Relaxed crystal structures

ScZrBe2Si2 (P-3m1), relaxed in r2SCAN:
{"group": "P-3m1", "cell": {"a": 3.739, "c": 7.314}, "sites": [["Zr", "1a", 0, 0, 0], ["Sc", "1b", 0, 0, 0.5], ["Be", "2d", "1/3", "2/3", 0.2445], ["Si", "2d", "1/3", "2/3", 0.7485]]}

ZrTaBe2Si2 (P-3m1), relaxed in r2SCAN:
{"group": "P-3m1", "cell": {"a": 3.691, "c": 6.889}, "sites": [["Zr", "1a", 0, 0, 0], ["Ta", "1b", 0, 0, 0.5], ["Be", "2d", "1/3", "2/3", 0.2663], ["Si", "2d", "1/3", "2/3", 0.7418]]}

LuZrBe2Si2 (P-3m1), relaxed in r2SCAN:
{"group": "P-3m1", "cell": {"a": 3.758, "c": 7.51}, "sites": [["Zr", "1a", 0, 0, 0], ["Lu", "1b", 0, 0, 0.5], ["Be", "2d", "1/3", "2/3", 0.2375], ["Si", "2d", "1/3", "2/3", 0.7562]]}

Ti2Mo3Al (P-3m1), relaxed in r2SCAN:
{"group": "P-3m1", "cell": {"a": 4.462, "c": 5.385}, "sites": [["Mo", "1a", 0, 0, 0], ["Al", "1b", 0, 0, 0.5], ["Ti", "2d", "1/3", "2/3", 0.1803], ["Mo", "2d", "1/3", "2/3", 0.6823]]}

YZrBe2Si2 (P-3m1), relaxed in r2SCAN:
{"group": "P-3m1", "cell": {"a": 3.786, "c": 7.704}, "sites": [["Zr", "1a", 0, 0, 0], ["Y", "1b", 0, 0, 0.5], ["Be", "2d", "1/3", "2/3", 0.2285], ["Si", "2d", "1/3", "2/3", 0.7633]]}

YTaBe2Si2 (P-3m1), relaxed in r2SCAN:
{"group": "P-3m1", "cell": {"a": 3.719, "c": 7.408}, "sites": [["Ta", "1a", 0, 0, 0], ["Y", "1b", 0, 0, 0.5], ["Be", "2d", "1/3", "2/3", 0.2123], ["Si", "2d", "1/3", "2/3", 0.7695]]}

YThBe2Si2 (P-3m1), relaxed in r2SCAN:
{"group": "P-3m1", "cell": {"a": 3.905, "c": 8.325}, "sites": [["Th", "1a", 0, 0, 0], ["Y", "1b", 0, 0, 0.5], ["Be", "2d", "1/3", "2/3", 0.2568], ["Si", "2d", "1/3", "2/3", 0.741]]}

YHfBe2Si2 (P-3m1), relaxed in r2SCAN:
{"group": "P-3m1", "cell": {"a": 3.769, "c": 7.634}, "sites": [["Hf", "1a", 0, 0, 0], ["Y", "1b", 0, 0, 0.5], ["Be", "2d", "1/3", "2/3", 0.2251], ["Si", "2d", "1/3", "2/3", 0.7663]]}

ThZrBe2Si2 (P-3m1), relaxed in r2SCAN:
{"group": "P-3m1", "cell": {"a": 3.823, "c": 7.933}, "sites": [["Th", "1a", 0, 0, 0], ["Zr", "1b", 0, 0, 0.5], ["Be", "2d", "1/3", "2/3", 0.279], ["Si", "2d", "1/3", "2/3", 0.7257]]}
